Relaxed structures from a DFT study of N on O's site in amorphous In-Ga-Zn oxide (In:Ga:Zn = 1:4:1)

They can include metastable forms and reference structures, such as a clean host or a free molecule. Learned potentials proposed many of the starting structures, and made any amorphous part.

A periodic cell (Ga48In12NO101Zn12, net moment 1 μB), relaxed in HSE06:
174
Lattice="13.0809 0 0 0 13.0809 0 0 0 13.0809" pbc="T T T"
O 4.433 8.367 0.097
Ga 1.336 10.948 0.172
O 2.067 12.636 0.311
O 8.996 1.885 0.573
O 9.353 8.446 0.641
O 1.463 7.118 0.782
O 3.397 3.693 1.016
O 0.108 1.833 1.071
Ga 4.93 4.697 1.065
O 4.649 11.241 1.173
O 9.275 5.122 1.308
O 7.952 12.77 1.269
O 6.478 3.857 1.396
O 11.891 8.433 1.4
Zn 6.532 11.477 1.364
In 6.803 1.754 1.453
O 12.479 5.734 1.523
Ga 11.303 12.079 1.531
O 0.003 11.784 1.613
Ga 1.173 0.375 1.694
O 1.923 10.014 1.696
Ga 4.986 7.948 1.763
O 6.787 8.325 1.861
Ga 10.91 5.041 2.154
O 4.582 6.171 2.164
Ga 0.296 7.343 2.19
Ga 10.282 9.011 2.151
O 2.878 1.183 2.323
Ga 9.76 1.944 2.275
O 11.12 3.183 2.423
O 10.537 0.345 2.525
Ga 3.535 10.572 2.457
O 10.369 10.797 2.456
Ga 2.77 2.998 2.568
Zn 7.826 4.467 2.583
Ga 12.759 2.463 2.908
Zn 8.97 12.147 2.919
O 5.751 0.816 2.968
Zn 0.477 10.246 3.005
O 8.214 2.434 3.088
O 1.11 3.573 3.082
O 4.282 8.986 3.141
O 0.372 0.811 3.371
Ga 7.464 9.004 3.404
O 7.401 10.882 3.434
O 9.217 8.458 3.537
Ga 4.077 0.332 3.551
O 1.801 6.357 3.596
Ga 3.541 5.766 3.661
O 0.178 8.385 3.697
O 3.345 11.78 3.775
O 3.761 3.904 3.883
O 10.7 5.659 3.877
O 7.655 5.576 4.084
Zn 6.985 1.331 4.414
Zn 9.153 6.756 4.428
Zn 0.849 4.682 4.599
O 0.161 11.146 4.674
O 8.562 13.054 4.828
Ga 0.204 12.955 4.922
O 12.298 3.428 5.006
O 6.641 8.607 5.013
O 6.331 3.045 5.114
O 4.41 6.513 5.094
Ga 1.134 7.554 5.079
O 3.853 1.283 5.162
In 4.493 8.629 5.198
Ga 7.301 11.594 5.157
Ga 10.885 4.57 5.367
O 5.931 12.7 5.387
O 11.64 0.458 5.462
Ga 4.527 2.963 5.485
Ga 7.377 4.492 5.524
O 2.505 8.592 5.782
Ga 9.923 0.555 5.972
O 0.936 5.941 5.992
N 9.167 4.246 6.187
O 1.087 0.74 6.304
O 8.982 7.372 6.328
Ga 0.223 10.291 6.282
O 7.922 10.537 6.538
Ga 4.768 0.318 6.581
Ga 7.66 8.666 6.567
In 12.506 2.105 6.733
O 3.638 4.104 6.675
Ga 4.553 5.712 6.733
O 11.455 5.728 6.744
O 0.141 8.506 6.705
O 10.246 2.184 6.8
O 6.368 5.327 6.86
O 4.777 9.712 6.982
O 1.584 11.18 7.114
O 5.157 1.91 7.379
Ga 3.317 10.667 7.521
O 11.922 10.695 7.457
O 9.756 12.573 7.476
Ga 0.109 5.526 7.629
Ga 10.182 6.723 7.603
O 3.66 12.463 7.644
O 0.542 3.701 7.684
Zn 2.005 8.161 7.678
Ga 1.789 12.961 7.841
Ga 9.445 3.458 7.976
O 4.072 6.853 8.048
Ga 8.237 11.707 8.004
O 6.949 8.074 8.16
Ga 11.406 12.203 8.242
O 6.907 12.886 8.187
O 12.308 0.73 8.318
In 2.518 3.311 8.254
Zn 12.118 8.993 8.382
Ga 6.572 1.568 8.499
In 7.312 6.067 8.527
O 7.8 2.958 8.593
O 1.539 6.524 8.632
O 9.299 5.502 8.712
O 10.374 8.213 8.671
O 2.096 1.436 8.864
In 5.015 8.671 8.925
O 2.857 9.531 8.949
O 12.252 6.06 9.235
O 10.706 3.28 9.372
O 8.669 10.607 9.378
Ga 3.183 6.248 9.713
O 0.349 8.92 9.798
O 1.559 12.162 9.752
O 3.187 4.387 9.878
Ga 9.442 9.021 10.02
In 11.379 1.36 10.062
O 11.165 12.232 10.055
O 6.531 5.281 10.184
Ga 0.466 7.089 10.209
O 6.096 1.855 10.271
O 5.44 10.081 10.329
Ga 1.52 10.332 10.324
Zn 7.145 3.47 10.448
In 10.891 5.076 10.443
O 4.589 7.288 10.505
Ga 1.704 0.781 10.573
In 7.272 10.682 10.929
O 8.05 8.665 11.135
O 0.06 1.506 11.17
O 2.037 6.721 11.175
O 10.786 9.499 11.221
O 9.779 1.252 11.35
Ga 5.968 0.496 11.471
Ga 5.721 6.277 11.491
Ga 11.473 11.198 11.497
O 7.604 12.649 11.549
O 4.626 12.358 11.595
O 2.804 1.695 11.712
O 9.891 6.386 11.697
O 8.482 4.026 11.754
O 12.524 6.672 11.786
In 3.098 3.709 11.915
O 2.481 9.958 11.931
O 0.132 10.852 11.863
O 11.392 3.618 12.191
Ga 9.736 2.823 12.255
In 4.579 10.354 12.262
O 1.068 4.165 12.412
O 4.676 5.053 12.358
Ga 13.013 2.714 12.555
In 11.058 7.927 12.574
Zn 2.662 7.959 12.552
Ga 8.98 0.072 12.699
Ga 8.588 5.604 12.721
O 7.06 6.67 12.753
O 6.809 10.17 12.939
O 10.551 12.082 12.899
Zn 3.749 0.424 12.996
O 5.514 1.366 13.033
Ga 0.524 5.8 13.001
Ga 7.627 8.499 13.075

A periodic cell (Ga48In12NO101Zn12, charge -1), relaxed in r2SCAN:
174
Lattice="13.0809 0 0 0 13.0809 0 0 0 13.0809" pbc="T T T"
O 5.492 1.342 0.007
O 4.455 8.384 0.057
Ga 1.316 10.922 0.162
O 2.017 12.634 0.27
O 8.976 1.895 0.573
O 9.367 8.483 0.645
O 1.508 7.104 0.79
O 3.375 3.73 0.945
Ga 4.927 4.718 1.029
O 0.105 1.865 1.097
O 4.639 11.276 1.174
O 9.265 5.127 1.333
O 7.951 12.766 1.289
O 6.473 3.876 1.39
O 11.925 8.477 1.431
Zn 6.529 11.482 1.36
In 6.814 1.765 1.473
O 12.483 5.746 1.529
Ga 11.275 12.074 1.541
O 13.06 11.779 1.621
Ga 1.126 0.377 1.667
Ga 4.997 7.99 1.736
O 1.92 10.026 1.706
O 6.796 8.366 1.861
O 4.571 6.213 2.107
O 2.89 1.188 2.248
Ga 10.909 5.06 2.177
Ga 0.354 7.314 2.229
Ga 10.294 9.015 2.175
Ga 9.757 1.967 2.277
O 11.12 3.196 2.407
O 10.535 0.363 2.531
Ga 2.73 3.014 2.468
Ga 3.525 10.605 2.466
O 10.348 10.809 2.501
Zn 7.801 4.496 2.6
O 5.767 0.847 3.017
Ga 12.734 2.479 3.003
Zn 0.428 10.208 2.977
Zn 8.953 12.168 2.952
O 8.208 2.452 3.104
O 1.116 3.584 3.1
O 4.27 9.009 3.123
O 0.403 0.813 3.378
Ga 7.467 9.028 3.421
Ga 4.07 0.379 3.522
O 9.212 8.457 3.547
O 7.348 10.917 3.464
Ga 3.506 5.832 3.586
O 1.758 6.391 3.553
O 3.795 3.959 3.72
O 0.145 8.384 3.723
O 3.379 11.815 3.805
O 10.724 5.666 3.903
O 7.627 5.6 4.087
Zn 7.008 1.382 4.471
Zn 9.152 6.742 4.456
Zn 0.846 4.654 4.643
O 0.208 11.108 4.665
O 8.576 13.064 4.829
Ga 0.26 12.92 4.915
O 12.288 3.38 4.958
O 4.389 6.545 5.027
O 6.636 8.619 5.023
O 3.842 1.386 5.116
Ga 1.102 7.56 5.116
O 6.351 3.079 5.188
In 4.488 8.661 5.191
Ga 7.25 11.657 5.183
Ga 4.519 3.095 5.262
Ga 10.841 4.535 5.404
O 11.682 0.353 5.467
O 5.982 12.87 5.53
Ga 7.474 4.529 5.583
O 2.489 8.633 5.78
Ga 9.967 0.523 5.97
O 1.023 5.917 5.998
O 1.152 0.732 6.272
N 9.189 4.457 6.3
O 9.037 7.479 6.303
Ga 0.152 10.253 6.279
O 3.663 4.142 6.542
O 7.877 10.586 6.547
Ga 4.635 0.421 6.584
Ga 7.681 8.706 6.569
In 12.568 2.071 6.743
Ga 4.565 5.753 6.675
O 0.126 8.459 6.69
O 6.365 5.39 6.848
O 11.563 5.674 6.78
O 10.372 2.087 6.859
O 4.757 9.781 6.958
O 1.451 11.144 7.213
O 11.808 10.586 7.431
Ga 10.125 6.565 7.52
Ga 3.243 10.678 7.484
O 9.75 12.57 7.497
O 4.944 1.915 7.609
O 0.718 3.62 7.608
O 3.54 12.476 7.574
Ga 0.201 5.429 7.656
Zn 2.012 8.163 7.679
Ga 9.428 3.379 7.867
Ga 1.639 12.946 7.907
O 4.077 6.901 7.987
Ga 8.222 11.72 8.033
In 2.785 3.134 8.168
O 6.967 8.119 8.164
Ga 11.4 12.126 8.231
O 12.456 0.58 8.309
Zn 12.086 8.886 8.373
O 6.883 12.859 8.364
In 7.323 6.09 8.524
Ga 6.494 1.546 8.569
O 7.776 2.898 8.559
O 1.577 6.526 8.612
O 10.394 8.056 8.689
O 9.294 5.536 8.847
O 2.062 1.396 8.922
In 5.019 8.717 8.896
O 2.862 9.535 8.944
O 10.67 3.219 9.332
O 12.381 5.864 9.322
O 8.698 10.554 9.349
Ga 3.228 6.23 9.653
O 3.27 4.361 9.791
O 0.357 8.867 9.766
O 1.538 12.125 9.82
In 11.39 1.329 10.01
Ga 9.433 8.926 9.98
O 11.137 12.214 10.046
O 6.535 5.274 10.177
Ga 0.502 7.029 10.216
O 5.443 10.131 10.31
Ga 1.502 10.287 10.317
O 6.085 1.9 10.35
Zn 7.199 3.482 10.418
In 10.822 5.049 10.407
O 4.62 7.302 10.46
Ga 1.704 0.749 10.638
In 7.305 10.679 10.909
O 8.03 8.632 11.121
O 0.035 1.463 11.2
O 2.1 6.657 11.159
O 10.758 9.482 11.183
O 9.801 1.228 11.359
Ga 5.943 0.5 11.504
Ga 5.748 6.303 11.473
Ga 11.439 11.174 11.49
O 4.563 12.397 11.598
O 7.584 12.654 11.568
O 8.524 4.045 11.729
O 9.934 6.397 11.743
O 2.786 1.716 11.756
In 3.087 3.753 11.842
O 12.588 6.759 11.821
O 2.467 9.928 11.931
O 0.084 10.773 11.884
Ga 9.751 2.811 12.247
O 11.39 3.627 12.198
In 4.571 10.383 12.241
O 4.677 5.091 12.327
O 1.051 4.17 12.387
Zn 2.689 7.92 12.525
Ga 13.001 2.713 12.557
In 11.094 7.962 12.589
Ga 8.972 0.072 12.705
Ga 8.612 5.613 12.735
O 7.067 6.67 12.774
O 6.813 10.185 12.929
O 10.524 12.05 12.907
Ga 0.525 5.8 13.014
Zn 3.718 0.453 13.052
Ga 7.64 8.508 13.072

A periodic cell (Ga48In12NO101Zn12, charge -1), relaxed in HSE06:
174
Lattice="13.0809 0 0 0 13.0809 0 0 0 13.0809" pbc="T T T"
O 4.426 8.374 0.094
Ga 1.333 10.946 0.157
O 2.074 12.632 0.295
O 8.993 1.88 0.558
O 9.354 8.473 0.657
O 1.495 7.091 0.827
O 0.128 1.838 1.04
O 3.374 3.697 1.024
Ga 4.912 4.696 1.079
O 4.658 11.244 1.161
O 7.956 12.761 1.257
In 6.81 1.756 1.442
O 6.465 3.858 1.404
O 9.261 5.095 1.35
O 11.903 8.441 1.443
Zn 6.547 11.454 1.359
O 12.473 5.727 1.549
Ga 11.304 12.073 1.52
O 0.005 11.78 1.591
Ga 1.184 0.371 1.672
O 1.929 10.024 1.686
Ga 4.976 7.949 1.759
O 6.778 8.312 1.854
Ga 10.899 5.048 2.2
O 4.557 6.177 2.167
Ga 0.328 7.302 2.242
Ga 10.289 9.011 2.178
O 2.885 1.188 2.311
Ga 9.764 1.952 2.26
O 11.131 3.181 2.417
Ga 3.539 10.585 2.446
O 10.545 0.353 2.497
O 10.375 10.804 2.468
Ga 2.765 3.001 2.585
Zn 7.793 4.463 2.625
Ga 12.768 2.451 2.854
Zn 8.971 12.152 2.909
O 5.766 0.84 2.97
Zn 0.465 10.216 2.983
O 8.216 2.426 3.073
O 1.104 3.555 3.128
O 4.271 8.995 3.13
O 0.379 0.802 3.34
Ga 7.455 8.992 3.398
O 7.382 10.876 3.411
Ga 4.093 0.351 3.539
O 9.203 8.453 3.536
O 1.76 6.345 3.598
Ga 3.508 5.767 3.662
O 0.181 8.381 3.722
O 3.372 11.796 3.767
O 3.778 3.912 3.876
O 10.707 5.674 3.91
O 7.636 5.584 4.104
Zn 7.001 1.366 4.421
Zn 9.139 6.751 4.466
Zn 0.788 4.654 4.66
O 0.205 11.136 4.654
O 8.57 13.032 4.798
Ga 0.234 12.947 4.9
O 6.613 8.621 5.001
O 3.865 1.317 5.142
O 6.382 3.076 5.149
O 12.252 3.467 5.066
O 4.373 6.528 5.087
Ga 1.12 7.544 5.117
Ga 7.283 11.602 5.132
In 4.481 8.641 5.189
O 11.662 0.413 5.42
O 5.94 12.736 5.386
Ga 4.575 2.988 5.49
Ga 10.827 4.615 5.455
Ga 7.471 4.527 5.603
O 2.502 8.612 5.777
Ga 9.949 0.486 5.944
O 0.999 5.925 6.031
O 1.102 0.75 6.279
O 9.006 7.512 6.297
Ga 0.245 10.283 6.267
N 9.179 4.51 6.351
O 7.875 10.555 6.524
Ga 4.745 0.334 6.558
Ga 7.628 8.691 6.566
In 12.49 2.089 6.72
O 3.645 4.107 6.671
Ga 4.534 5.731 6.727
O 0.161 8.499 6.688
O 10.279 2.055 6.831
O 11.521 5.814 6.785
O 6.332 5.348 6.873
O 4.776 9.729 6.974
O 1.587 11.19 7.109
O 5.151 1.908 7.379
O 9.781 12.487 7.436
Ga 10.082 6.658 7.548
Ga 3.318 10.681 7.52
O 11.953 10.672 7.451
O 3.653 12.478 7.633
O 0.546 3.686 7.684
Ga 0.116 5.521 7.67
Zn 2.032 8.155 7.681
Ga 9.421 3.362 7.845
Ga 1.769 12.971 7.835
O 4.037 6.883 8.033
Ga 8.242 11.688 7.998
In 2.518 3.314 8.242
O 6.924 8.07 8.15
Ga 11.425 12.175 8.233
O 6.924 12.872 8.209
O 12.361 0.688 8.309
Zn 12.117 8.941 8.344
Ga 6.565 1.55 8.495
In 7.292 6.052 8.535
O 7.795 2.928 8.574
O 1.538 6.541 8.644
O 10.401 8.168 8.656
O 2.111 1.436 8.86
O 9.269 5.677 8.901
In 5.015 8.678 8.92
O 2.867 9.547 8.949
O 10.638 3.263 9.316
O 12.326 5.949 9.348
O 8.671 10.565 9.356
Ga 3.186 6.256 9.711
O 0.355 8.915 9.775
O 1.56 12.163 9.75
O 3.184 4.391 9.872
In 11.362 1.374 10.011
Ga 9.463 8.973 9.989
O 11.149 12.236 10.04
O 6.487 5.233 10.174
Ga 0.473 7.088 10.24
O 6.102 1.838 10.271
O 5.452 10.082 10.329
Ga 1.511 10.328 10.313
Zn 7.171 3.452 10.424
In 10.781 5.077 10.383
O 4.619 7.277 10.489
Ga 1.695 0.787 10.562
In 7.3 10.647 10.922
O 0.045 1.512 11.138
O 8.075 8.637 11.13
O 2.067 6.724 11.181
O 10.775 9.501 11.217
O 9.779 1.238 11.334
Ga 5.976 0.475 11.461
Ga 5.729 6.251 11.488
Ga 11.464 11.196 11.475
O 7.607 12.622 11.543
O 4.613 12.36 11.582
O 2.781 1.713 11.713
O 8.491 4.028 11.747
O 9.949 6.356 11.796
O 0.125 10.857 11.848
In 3.076 3.733 11.913
O 12.589 6.802 11.855
O 2.475 9.956 11.925
Ga 9.739 2.811 12.236
O 11.383 3.604 12.165
In 4.579 10.355 12.251
O 1.05 4.183 12.414
O 4.657 5.064 12.375
Ga 13.003 2.724 12.52
Zn 2.65 7.954 12.573
In 11.065 7.958 12.603
Ga 8.982 0.063 12.688
O 7.071 6.651 12.749
Ga 8.606 5.585 12.759
O 6.813 10.151 12.93
O 10.55 12.072 12.89
Zn 3.748 0.439 12.974
O 5.524 1.351 13.024
Ga 0.508 5.814 13.029
Ga 7.636 8.481 13.071
